Relaxed surfaces of Mn3Ge2P6O25 (R-3)

Miller indices refer to the conventional cell with roughly a = 8.0 Å, c = 25.3 Å. A slab's termination, or an adsorbate's site, needn't be the most stable one. Unless it was free, the lattice is the bulk crystal's, which may come from another functional.

A (0001) slab (8 Ge, 12 Mn, 100 O and 24 P atoms), relaxed in r2SCAN+U:
144
Lattice="7.9925 0 0 0 13.8434 0 0 0 31.077" pbc="T T F"
Mn 7.954 0.024 7.412
O 1.239 12.522 8.006
O 6.139 13.52 8.028
O 0.556 1.764 8.056
O 5.266 5.971 8.154
O 2.513 6.418 8.273
O 4.323 8.136 8.274
O 5.085 3.618 9.037
O 6.368 9.418 9.046
O 1.068 10.341 9.111
O 0.503 7.624 9.199
O 4.343 0.808 9.276
O 2.416 2.827 9.264
P 1.014 2.135 9.442
P 5.309 5.144 9.431
P 1.289 11.881 9.371
P 5.598 13.7 9.425
P 4.963 8.829 9.482
P 1.748 6.756 9.58
Ge 4.025 2.444 9.791
Ge 7.942 9.179 9.753
O 4.071 9.971 9.925
O 0.033 3.126 10.041
O 2.639 12.134 9.999
O 5.2 12.346 9.978
O 6.686 5.313 10.056
O 1.308 5.407 10.089
O 0.145 12.32 10.319
O 6.555 0.612 10.382
O 1.234 0.931 10.39
O 4.19 5.447 10.447
O 2.57 7.567 10.578
O 5.287 7.856 10.631
Mn 3.986 11.47 11.084
Mn 7.977 4.588 11.167
O 7.928 9.309 11.441
O 4.164 2.564 11.478
Mn 7.977 13.826 11.469
Mn 4.022 6.896 11.634
O 7.865 6.157 12.248
O 2.738 10.556 12.193
O 5.392 10.835 12.19
O 3.85 13.011 12.178
O 6.725 3.714 12.259
O 1.397 3.914 12.26
O 7.815 1.454 12.634
O 6.765 12.921 12.58
O 1.358 13.184 12.579
O 2.812 5.958 12.673
O 5.369 6.242 12.697
O 3.843 8.338 12.791
Ge 4.014 2.304 13.15
Ge 7.965 9.226 13.135
P 6.187 11.676 13.21
P 2.733 13.326 13.191
P 7.035 2.584 13.264
P 2.205 4.725 13.288
P 6.754 6.436 13.272
P 3.015 9.503 13.278
O 2.994 0.976 13.636
O 6.974 7.924 13.747
O 5.627 2.079 13.784
O 3.308 3.743 13.849
O 1.59 9.004 13.75
O 7.328 10.727 13.755
O 5.402 12.125 14.436
O 7.81 3.046 14.488
O 1.418 5.224 14.489
O 6.761 5.554 14.506
O 3.75 9.998 14.513
O 2.745 12.477 14.456
Mn 0 4.614 15.536
Mn 3.99 11.538 15.539
O 1.238 3.679 16.561
O 6.571 4.009 16.584
O 0.177 6.181 16.586
O 5.236 10.596 16.618
O 2.571 10.959 16.64
O 4.224 13.074 16.571
O 4.673 5.472 17.242
O 6.394 0.209 17.312
O 1.009 1.309 17.304
O 2.365 7.143 17.274
O 4.998 8.248 17.432
O 0.64 12.339 17.358
P 1.244 2.792 17.792
P 5.789 4.499 17.792
P 0.959 6.643 17.805
P 4.974 13.561 17.801
Ge 0.018 0.017 17.939
Ge 3.975 6.924 17.922
P 5.256 9.742 17.879
P 1.797 11.394 17.876
O 4.157 0.882 18.305
O 2.632 2.973 18.364
O 5.195 3.258 18.408
O 0.183 7.771 18.442
O 6.635 9.883 18.484
O 1.232 10.139 18.499
O 0.136 3.079 18.817
O 6.598 5.315 18.816
O 1.274 5.512 18.81
O 4.141 10.055 18.895
O 2.593 12.234 18.894
O 5.255 12.504 18.882
Mn 3.973 2.334 19.448
O 0.044 0.05 19.635
O 3.793 6.709 19.596
Mn 0.013 9.244 19.603
Mn 0.025 4.642 19.903
Mn 4.004 11.593 19.993
O 2.702 1.38 20.453
O 5.405 1.67 20.538
O 3.799 3.799 20.609
O 6.753 8.298 20.679
O 1.426 8.616 20.705
O 7.84 10.761 20.737
O 6.696 3.815 20.967
O 1.308 3.91 21.018
O 7.961 6.104 21.032
O 2.789 10.718 21.098
O 5.345 10.924 21.079
O 3.907 13.096 21.146
Ge 0.028 0.069 21.327
Ge 3.957 6.784 21.282
P 6.236 2.491 21.52
P 3.014 0.393 21.592
P 2.687 4.078 21.644
P 6.971 7.09 21.624
P 2.387 9.369 21.659
P 6.7 11.192 21.692
O 5.572 6.391 21.786
O 3.638 8.414 21.819
O 7.451 1.598 21.943
O 6.899 12.737 21.933
O 2.905 5.606 22.039
O 1.605 13.647 22.016
O 3.658 1.066 22.807
O 5.494 2.915 22.812
O 2.741 3.243 22.909
O 7.415 7.462 23.015
O 1.843 9.56 23.054
O 6.768 10.564 23.061
Mn 0.028 9.198 23.658

A (0001) slab with H added as an adsorbate (8 Ge, 1 H, 12 Mn, 100 O and 24 P atoms, net moment 1 μB), relaxed in r2SCAN+U with the first 39 atoms held:
145
Lattice="7.9925 0 0 0 13.8434 0 0 0 31.077" pbc="T T F"
Mn 7.961 0.028 6.172
O 0.565 1.767 6.811
O 1.238 12.521 6.762
O 6.147 13.507 6.776
O 5.262 5.964 6.908
O 2.529 6.44 7.026
O 4.331 8.132 7.028
O 5.09 3.616 7.796
O 6.369 9.419 7.802
O 0.505 7.623 7.946
O 1.071 10.34 7.869
O 4.35 0.807 8.011
O 2.42 2.828 8.029
P 1.289 11.881 8.128
P 1.018 2.137 8.2
P 5.308 5.142 8.19
P 4.965 8.828 8.237
P 5.602 13.696 8.171
P 1.751 6.756 8.33
Ge 4.031 2.437 8.544
Ge 7.945 9.176 8.506
O 4.071 9.971 8.677
O 5.201 12.347 8.732
O 0.034 3.125 8.798
O 6.686 5.316 8.812
O 1.304 5.406 8.833
O 2.641 12.135 8.754
O 6.559 0.61 9.126
O 1.235 0.928 9.145
O 0.146 12.317 9.078
O 4.189 5.443 9.206
O 2.569 7.567 9.333
O 5.286 7.856 9.387
Mn 3.986 11.47 9.837
Mn 7.981 4.592 9.919
O 4.186 2.529 10.231
O 7.93 9.284 10.195
Mn 7.977 13.826 10.222
Mn 4.021 6.898 10.389
O 2.737 10.558 10.945
O 5.394 10.834 10.94
O 3.849 13.014 10.928
O 6.729 3.719 11.018
O 1.401 3.917 11.012
O 7.867 6.156 11.005
O 6.764 12.923 11.328
O 1.356 13.187 11.333
O 7.811 1.456 11.384
O 2.809 5.965 11.435
O 5.37 6.246 11.455
O 3.844 8.341 11.542
Ge 4.018 2.303 11.905
Ge 7.967 9.222 11.89
P 2.733 13.329 11.941
P 7.038 2.586 12.02
P 2.206 4.726 12.044
P 6.756 6.434 12.03
P 3.017 9.506 12.03
P 6.189 11.677 11.958
O 2.994 0.978 12.39
O 5.63 2.086 12.548
O 6.981 7.92 12.511
O 1.594 9.009 12.507
O 7.332 10.728 12.501
O 3.315 3.747 12.595
O 7.818 3.041 13.244
O 5.405 12.128 13.183
O 2.744 12.475 13.203
O 1.421 5.214 13.251
O 6.762 5.548 13.261
O 3.758 10 13.262
Mn 7.99 4.607 14.296
Mn 3.991 11.542 14.284
O 1.232 3.682 15.34
O 6.568 3.995 15.343
O 0.159 6.171 15.349
O 4.222 13.088 15.307
O 5.243 10.615 15.363
O 2.575 10.95 15.377
O 4.681 5.477 15.979
O 2.354 7.119 16.022
O 6.38 0.239 16.071
O 0.993 1.311 16.058
O 4.981 8.26 16.132
O 0.642 12.341 16.057
P 5.774 4.486 16.543
P 4.961 13.57 16.546
P 1.223 2.786 16.564
P 0.95 6.629 16.565
Ge 3.977 6.932 16.643
P 5.246 9.745 16.614
P 1.79 11.398 16.603
Ge 0.009 0.003 16.671
O 4.126 0.876 17.061
O 5.154 3.255 17.145
O 2.597 2.961 17.167
O 0.183 7.765 17.198
O 6.623 9.867 17.228
O 1.215 10.152 17.235
O 0.106 3.064 17.585
O 6.577 5.292 17.584
O 1.253 5.501 17.576
O 4.129 10.051 17.625
O 2.589 12.243 17.615
O 5.253 12.504 17.614
Mn 3.961 2.316 18.221
O 3.836 6.74 18.323
Mn 0.007 9.246 18.346
O 0.087 13.79 18.362
Mn 7.985 4.624 18.669
Mn 3.995 11.605 18.721
O 5.436 1.649 19.239
O 2.727 1.37 19.262
O 3.808 3.807 19.387
O 6.753 8.299 19.431
O 1.426 8.626 19.448
O 7.83 10.753 19.485
O 6.684 3.807 19.775
O 1.309 3.919 19.782
O 7.941 6.094 19.787
O 2.762 10.749 19.82
O 5.335 10.912 19.799
O 3.94 13.076 19.886
Ge 3.971 6.85 20.006
Ge 0.053 0.023 20.052
P 6.252 2.443 20.262
P 3.038 0.346 20.39
P 2.681 4.167 20.366
P 6.969 7.095 20.381
P 2.377 9.403 20.394
P 6.679 11.187 20.429
O 7.519 1.587 20.609
O 5.558 6.419 20.558
O 3.645 8.468 20.554
O 2.871 5.692 20.725
O 6.886 12.731 20.669
O 1.619 13.564 20.75
O 3.57 1.006 21.635
O 5.463 2.685 21.563
H 3.122 2.503 21.741
O 2.769 3.456 21.721
O 7.428 7.467 21.768
O 1.836 9.588 21.791
O 6.735 10.556 21.799
Mn 0.022 9.217 22.392

A (0001) slab with H added as an adsorbate (8 Ge, 1 H, 12 Mn, 100 O and 24 P atoms, net moment 1 μB), relaxed in r2SCAN+U with the first 39 atoms held:
145
Lattice="7.9925 0 0 0 13.8434 0 0 0 31.077" pbc="T T F"
Mn 7.961 0.028 6.172
O 0.565 1.767 6.811
O 1.238 12.521 6.762
O 6.147 13.507 6.776
O 5.262 5.964 6.908
O 2.529 6.44 7.026
O 4.331 8.132 7.028
O 5.09 3.616 7.796
O 6.369 9.419 7.802
O 0.505 7.623 7.946
O 1.071 10.34 7.869
O 4.35 0.807 8.011
O 2.42 2.828 8.029
P 1.289 11.881 8.128
P 1.018 2.137 8.2
P 5.308 5.142 8.19
P 4.965 8.828 8.237
P 5.602 13.696 8.171
P 1.751 6.756 8.33
Ge 4.031 2.437 8.544
Ge 7.945 9.176 8.506
O 4.071 9.971 8.677
O 5.201 12.347 8.732
O 0.034 3.125 8.798
O 6.686 5.316 8.812
O 1.304 5.406 8.833
O 2.641 12.135 8.754
O 6.559 0.61 9.126
O 1.235 0.928 9.145
O 0.146 12.317 9.078
O 4.189 5.443 9.206
O 2.569 7.567 9.333
O 5.286 7.856 9.387
Mn 3.986 11.47 9.837
Mn 7.981 4.592 9.919
O 4.186 2.529 10.231
O 7.93 9.284 10.195
Mn 7.977 13.826 10.222
Mn 4.021 6.898 10.389
O 2.738 10.558 10.946
O 5.394 10.834 10.939
O 3.849 13.014 10.928
O 6.729 3.72 11.018
O 1.4 3.917 11.012
O 7.868 6.157 11.006
O 6.763 12.923 11.327
O 1.356 13.188 11.332
O 7.811 1.457 11.384
O 2.81 5.964 11.436
O 5.37 6.247 11.455
O 3.844 8.341 11.542
Ge 4.018 2.301 11.905
Ge 7.968 9.224 11.889
P 2.732 13.328 11.941
P 7.037 2.587 12.02
P 2.206 4.725 12.045
P 6.756 6.436 12.03
P 3.018 9.506 12.031
P 6.189 11.677 11.957
O 2.995 0.976 12.391
O 5.629 2.086 12.547
O 6.981 7.922 12.509
O 1.594 9.011 12.509
O 7.332 10.729 12.5
O 3.315 3.745 12.596
O 7.815 3.043 13.245
O 5.404 12.13 13.181
O 2.741 12.471 13.2
O 1.422 5.212 13.254
O 6.763 5.551 13.262
O 3.761 9.999 13.263
Mn 7.988 4.609 14.298
Mn 3.991 11.545 14.283
O 1.219 3.673 15.343
O 6.566 4 15.344
O 4.218 13.096 15.298
O 0.163 6.173 15.352
O 5.247 10.627 15.365
O 2.578 10.947 15.38
O 4.688 5.496 15.965
O 2.35 7.131 16.04
O 0.648 12.349 16.036
O 6.378 0.246 16.063
O 1.001 1.305 16.092
O 4.978 8.274 16.132
P 5.77 4.499 16.539
P 4.955 13.584 16.535
P 1.215 2.789 16.576
P 0.943 6.634 16.574
Ge 3.978 6.942 16.643
P 5.243 9.756 16.616
P 1.787 11.404 16.599
Ge 0.002 13.839 16.674
O 4.12 0.897 17.035
O 5.14 3.274 17.142
O 2.59 2.984 17.172
O 0.172 7.772 17.199
O 6.615 9.878 17.241
O 1.205 10.165 17.238
O 0.096 3.064 17.595
O 6.574 5.298 17.585
O 1.245 5.507 17.586
O 4.122 10.063 17.623
O 2.583 12.253 17.61
O 5.241 12.522 17.607
Mn 3.954 2.325 18.21
O 3.875 6.723 18.322
Mn 0.002 9.251 18.352
O 0.034 13.701 18.363
Mn 7.973 4.627 18.677
Mn 3.991 11.617 18.716
O 2.717 1.365 19.235
O 5.435 1.649 19.212
O 3.801 3.805 19.398
O 6.751 8.302 19.439
O 1.428 8.631 19.442
O 7.83 10.747 19.509
O 6.672 3.809 19.789
O 1.303 3.926 19.788
O 7.93 6.095 19.793
O 2.757 10.761 19.815
O 5.335 10.928 19.79
O 3.942 13.085 19.886
Ge 0.048 0.012 20.049
Ge 3.975 6.863 20.005
P 6.245 2.434 20.247
P 3.034 0.357 20.373
P 2.675 4.185 20.368
P 6.968 7.102 20.392
P 2.377 9.413 20.388
P 6.671 11.184 20.443
O 3.65 8.485 20.54
O 7.527 1.59 20.574
O 5.554 6.435 20.585
O 2.86 5.712 20.711
O 6.899 12.723 20.708
O 1.62 13.576 20.743
O 3.571 1.033 21.611
O 5.446 2.624 21.554
H 3.117 2.542 21.749
O 2.765 3.492 21.735
O 7.442 7.473 21.774
O 1.839 9.595 21.786
O 6.705 10.54 21.807
Mn 0.026 9.229 22.391

A (0001) slab with H added as an adsorbate (8 Ge, 1 H, 12 Mn, 100 O and 24 P atoms, net moment 1 μB), relaxed in r2SCAN+U with the first 39 atoms held:
145
Lattice="7.9925 0 0 0 13.8434 0 0 0 31.077" pbc="T T F"
Mn 7.961 0.028 6.172
O 0.565 1.767 6.811
O 1.238 12.521 6.762
O 6.147 13.507 6.776
O 5.262 5.964 6.908
O 2.529 6.44 7.026
O 4.331 8.132 7.028
O 5.09 3.616 7.796
O 6.369 9.419 7.802
O 0.505 7.623 7.946
O 1.071 10.34 7.869
O 4.35 0.807 8.011
O 2.42 2.828 8.029
P 1.289 11.881 8.128
P 1.018 2.137 8.2
P 5.308 5.142 8.19
P 4.965 8.828 8.237
P 5.602 13.696 8.171
P 1.751 6.756 8.33
Ge 4.031 2.437 8.544
Ge 7.945 9.176 8.506
O 4.071 9.971 8.677
O 5.201 12.347 8.732
O 0.034 3.125 8.798
O 6.686 5.316 8.812
O 1.304 5.406 8.833
O 2.641 12.135 8.754
O 6.559 0.61 9.126
O 1.235 0.928 9.145
O 0.146 12.317 9.078
O 4.189 5.443 9.206
O 2.569 7.567 9.333
O 5.286 7.856 9.387
Mn 3.986 11.47 9.837
Mn 7.981 4.592 9.919
O 4.186 2.529 10.231
O 7.93 9.284 10.195
Mn 7.977 13.826 10.222
Mn 4.021 6.898 10.389
O 2.738 10.558 10.946
O 5.394 10.835 10.94
O 3.849 13.012 10.929
O 6.728 3.72 11.017
O 1.4 3.916 11.011
O 7.867 6.157 11.005
O 6.762 12.925 11.329
O 1.356 13.187 11.333
O 7.811 1.458 11.384
O 2.81 5.963 11.433
O 5.37 6.247 11.454
O 3.843 8.34 11.542
Ge 4.018 2.3 11.905
Ge 7.968 9.225 11.889
P 2.732 13.326 11.943
P 7.037 2.588 12.02
P 2.207 4.725 12.043
P 6.756 6.437 12.029
P 3.017 9.505 12.031
P 6.188 11.678 11.959
O 2.997 0.974 12.394
O 5.629 2.086 12.547
O 6.979 7.924 12.508
O 1.593 9.01 12.509
O 7.333 10.731 12.5
O 3.314 3.744 12.595
O 7.815 3.046 13.245
O 1.422 5.216 13.249
O 5.404 12.127 13.184
O 2.741 12.468 13.202
O 6.763 5.554 13.262
O 3.761 9.997 13.262
Mn 7.991 4.614 14.296
Mn 3.99 11.539 14.285
O 1.227 3.678 15.332
O 6.568 4.007 15.343
O 0.174 6.182 15.347
O 4.207 13.087 15.306
O 5.243 10.614 15.368
O 2.584 10.938 15.387
O 6.385 0.216 16.029
O 4.681 5.491 15.979
O 2.357 7.149 16.042
O 0.664 12.353 16.03
O 1.015 1.309 16.085
O 4.986 8.264 16.167
P 5.78 4.507 16.543
P 4.965 13.574 16.531
P 1.236 2.796 16.566
P 0.95 6.643 16.572
P 5.246 9.754 16.626
P 1.792 11.404 16.601
Ge 0.008 0.001 16.655
Ge 3.974 6.935 16.665
O 4.156 0.902 17.034
O 2.619 2.989 17.143
O 5.173 3.28 17.166
O 0.174 7.779 17.198
O 6.619 9.889 17.246
O 1.205 10.17 17.244
O 0.12 3.071 17.588
O 6.59 5.318 17.572
O 1.258 5.516 17.578
O 4.125 10.065 17.635
O 2.585 12.252 17.618
O 5.242 12.517 17.611
Mn 3.972 2.327 18.208
O 3.843 6.697 18.342
O 7.972 13.711 18.343
Mn 0.001 9.256 18.355
Mn 7.984 4.635 18.667
Mn 3.991 11.614 18.724
O 2.68 1.36 19.177
O 5.416 1.681 19.269
O 3.801 3.781 19.406
O 6.75 8.308 19.439
O 1.426 8.633 19.446
O 7.825 10.76 19.513
O 6.691 3.843 19.773
O 1.302 3.923 19.791
O 7.947 6.11 19.781
O 2.768 10.75 19.829
O 5.328 10.935 19.81
O 3.922 13.109 19.883
Ge 0.017 0.034 20.026
Ge 3.973 6.832 20.026
P 2.984 0.374 20.324
P 6.27 2.483 20.264
P 2.675 4.137 20.391
P 6.975 7.103 20.386
P 2.379 9.401 20.395
P 6.671 11.201 20.448
O 7.552 1.626 20.554
O 5.566 6.427 20.578
O 3.642 8.459 20.552
O 6.879 12.745 20.703
O 1.59 13.572 20.698
O 2.883 5.665 20.757
O 3.531 1.074 21.555
O 5.569 2.67 21.622
H 4.75 2.103 21.718
O 2.782 3.378 21.72
O 7.443 7.477 21.77
O 1.84 9.587 21.793
O 6.717 10.566 21.818
Mn 0.021 9.233 22.389

A (0001) slab (8 Ge, 12 Mn, 100 O and 24 P atoms), relaxed in r2SCAN+U with the first 39 atoms held:
144
Lattice="7.9925 0 0 0 13.8434 0 0 0 31.077" pbc="T T F"
Mn 7.961 0.028 6.172
O 0.565 1.767 6.811
O 1.238 12.521 6.762
O 6.147 13.507 6.776
O 5.262 5.964 6.908
O 2.529 6.44 7.026
O 4.331 8.132 7.028
O 5.09 3.616 7.796
O 6.369 9.419 7.802
O 0.505 7.623 7.946
O 1.071 10.34 7.869
O 4.35 0.807 8.011
O 2.42 2.828 8.029
P 1.289 11.881 8.128
P 1.018 2.137 8.2
P 5.308 5.142 8.19
P 4.965 8.828 8.237
P 5.602 13.696 8.171
P 1.751 6.756 8.33
Ge 4.031 2.437 8.544
Ge 7.945 9.176 8.506
O 4.071 9.971 8.677
O 5.201 12.347 8.732
O 0.034 3.125 8.798
O 6.686 5.316 8.812
O 1.304 5.406 8.833
O 2.641 12.135 8.754
O 6.559 0.61 9.126
O 1.235 0.928 9.145
O 0.146 12.317 9.078
O 4.189 5.443 9.206
O 2.569 7.567 9.333
O 5.286 7.856 9.387
Mn 3.986 11.47 9.837
Mn 7.981 4.592 9.919
O 4.186 2.529 10.231
O 7.93 9.284 10.195
Mn 7.977 13.826 10.222
Mn 4.021 6.898 10.389
O 2.739 10.558 10.948
O 5.394 10.834 10.941
O 3.849 13.011 10.931
O 6.727 3.72 11.015
O 1.4 3.916 11.01
O 7.867 6.158 11.004
O 6.762 12.925 11.33
O 1.356 13.186 11.337
O 7.811 1.458 11.383
O 2.811 5.963 11.432
O 5.37 6.246 11.452
O 3.844 8.341 11.543
Ge 4.017 2.301 11.905
Ge 7.969 9.224 11.889
P 2.733 13.325 11.946
P 7.036 2.588 12.018
P 2.207 4.725 12.041
P 6.755 6.438 12.026
P 3.017 9.505 12.033
P 6.189 11.677 11.96
O 2.996 0.975 12.394
O 5.629 2.085 12.546
O 6.978 7.924 12.506
O 1.593 9.007 12.508
O 7.335 10.731 12.499
O 3.314 3.745 12.595
O 7.814 3.047 13.242
O 1.421 5.218 13.246
O 5.406 12.122 13.187
O 2.746 12.472 13.208
O 6.761 5.555 13.259
O 3.756 9.996 13.267
Mn 7.989 4.615 14.291
Mn 3.994 11.537 14.291
O 1.225 3.675 15.322
O 6.565 4.013 15.336
O 0.171 6.183 15.341
O 4.231 13.077 15.315
O 5.241 10.603 15.374
O 2.581 10.951 15.395
O 4.674 5.487 15.987
O 2.358 7.144 16.034
O 6.394 0.221 16.072
O 1.009 1.306 16.075
O 0.651 12.342 16.084
O 4.991 8.257 16.186
P 5.78 4.506 16.541
P 4.97 13.569 16.549
P 1.231 2.792 16.555
P 0.951 6.642 16.564
P 5.254 9.749 16.636
P 1.799 11.396 16.624
Ge 0.019 0.006 16.692
Ge 3.969 6.932 16.676
O 4.144 0.891 17.037
O 2.617 2.984 17.129
O 5.175 3.27 17.151
O 0.177 7.772 17.2
O 6.632 9.887 17.245
O 1.227 10.148 17.253
O 0.119 3.072 17.578
O 6.587 5.315 17.572
O 1.26 5.51 17.566
O 2.592 12.24 17.642
O 5.248 12.517 17.635
O 4.139 10.063 17.651
Mn 3.967 2.333 18.193
O 3.8 6.709 18.351
Mn 0.01 9.247 18.361
O 0.057 13.793 18.387
Mn 0.006 4.638 18.662
Mn 4.001 11.605 18.746
O 2.701 1.374 19.193
O 5.418 1.663 19.247
O 3.798 3.787 19.375
O 6.751 8.302 19.437
O 1.427 8.621 19.458
O 7.84 10.756 19.504
O 6.683 3.824 19.751
O 1.302 3.915 19.768
O 7.953 6.105 19.783
O 5.345 10.938 19.829
O 2.786 10.728 19.851
O 3.916 13.104 19.908
Ge 3.956 6.796 20.037
Ge 0.041 0.055 20.076
P 3.021 0.403 20.344
P 6.235 2.474 20.252
P 2.679 4.089 20.391
P 6.968 7.093 20.381
P 2.384 9.379 20.413
P 6.697 11.192 20.455
O 7.481 1.606 20.638
O 5.566 6.402 20.551
O 3.635 8.424 20.576
O 6.915 12.734 20.711
O 2.898 5.615 20.785
O 1.617 13.655 20.779
O 3.649 1.103 21.555
O 5.454 2.784 21.555
O 2.725 3.266 21.673
O 7.421 7.461 21.771
O 1.838 9.572 21.807
O 6.749 10.553 21.82
Mn 0.025 9.201 22.411
